Relaxed crystal structures

Rh2O3 (Fddd), relaxed in r2SCAN:
{"group": "Fddd", "origin": 2, "cell": {"a": 8.489, "b": 6.131, "c": 17.988}, "sites": [["Rh", "16g", 0.125, 0.125, 0.0401], ["Rh", "16g", 0.125, 0.125, 0.3799], ["O", "16f", 0.125, 0.3374, 0.125], ["O", "32h", 0.1118, 0.4026, 0.4513]]}

Rh2O3 (P21/m), relaxed in r2SCAN:
{"group": "P2_1/m", "cell": {"a": 5.356, "b": 3, "c": 7.581, "beta": 95.13}, "sites": [["Rh", "2e", 0.5845, 0.25, 0.1652], ["Rh", "2e", 0.2459, 0.25, 0.4832], ["O", "2e", 0.2987, 0.25, -0.0234], ["O", "2e", 0.8765, 0.25, 0.3712], ["O", "2e", 0.5634, 0.25, 0.6495]]}

Rh2O3 (R-3m), relaxed in r2SCAN:
{"group": "R-3m", "cell": {"a": 2.981, "c": 21.635}, "sites": [["Rh", "6c", 0, 0, 0.3977], ["O", "3a", 0, 0, 0], ["O", "6c", 0, 0, 0.2237]]}

Rh2O3 (C2/m), relaxed in r2SCAN:
{"group": "C2/m", "cell": {"a": 10.57, "b": 6.081, "c": 7.328, "beta": 89.2}, "sites": [["Rh", "4i", 0.2605, 0, 0.0054], ["Rh", "8j", 0.1626, 0.2579, 0.3376], ["Rh", "4i", 0.9212, 0, 0.3183], ["O", "4i", 0.0998, 0, 0.194], ["O", "4i", 0.5997, 0, 0.1815], ["O", "8j", 0.3114, 0.275, 0.1644], ["O", "4i", 0.2321, 0, 0.515], ["O", "4h", 0, 0.2098, 0.5]]}

Rh2O3 (Cmc21), no spin, relaxed in r2SCAN:
{"group": "Cmc2_1", "cell": {"a": 8.99, "b": 5.28, "c": 9.736}, "sites": [["Rh", "4a", 0, 0.323, 0.131], ["Rh", "4a", 0, 0.331, 0.4016], ["Rh", "8b", 0.3323, 0.335, 0.3696], ["O", "4a", 0, 0.0411, -0.0136], ["O", "8b", 0.1694, 0.4733, -0.0091], ["O", "4a", 0, 0.6312, 0.2742], ["O", "8b", 0.1507, 0.1802, 0.2715]]}

Rh2O3 (P3m1), relaxed in r2SCAN:
{"group": "P3m1", "cell": {"a": 6.047, "c": 7.494}, "sites": [["Rh", "1a", 0, 0, 0], ["Rh", "1b", "1/3", "2/3", 0.3107], ["Rh", "3d", 0.8313, 0.1687, 0.3366], ["Rh", "3d", 0.1691, 0.8309, 0.6792], ["O", "3d", 0.1529, 0.8471, 0.1927], ["O", "1c", "2/3", "1/3", 0.2059], ["O", "1a", 0, 0, 0.5048], ["O", "3d", 0.4849, 0.5151, 0.4806], ["O", "3d", 0.856, 0.144, 0.8261], ["O", "1b", "1/3", "2/3", 0.811]]}
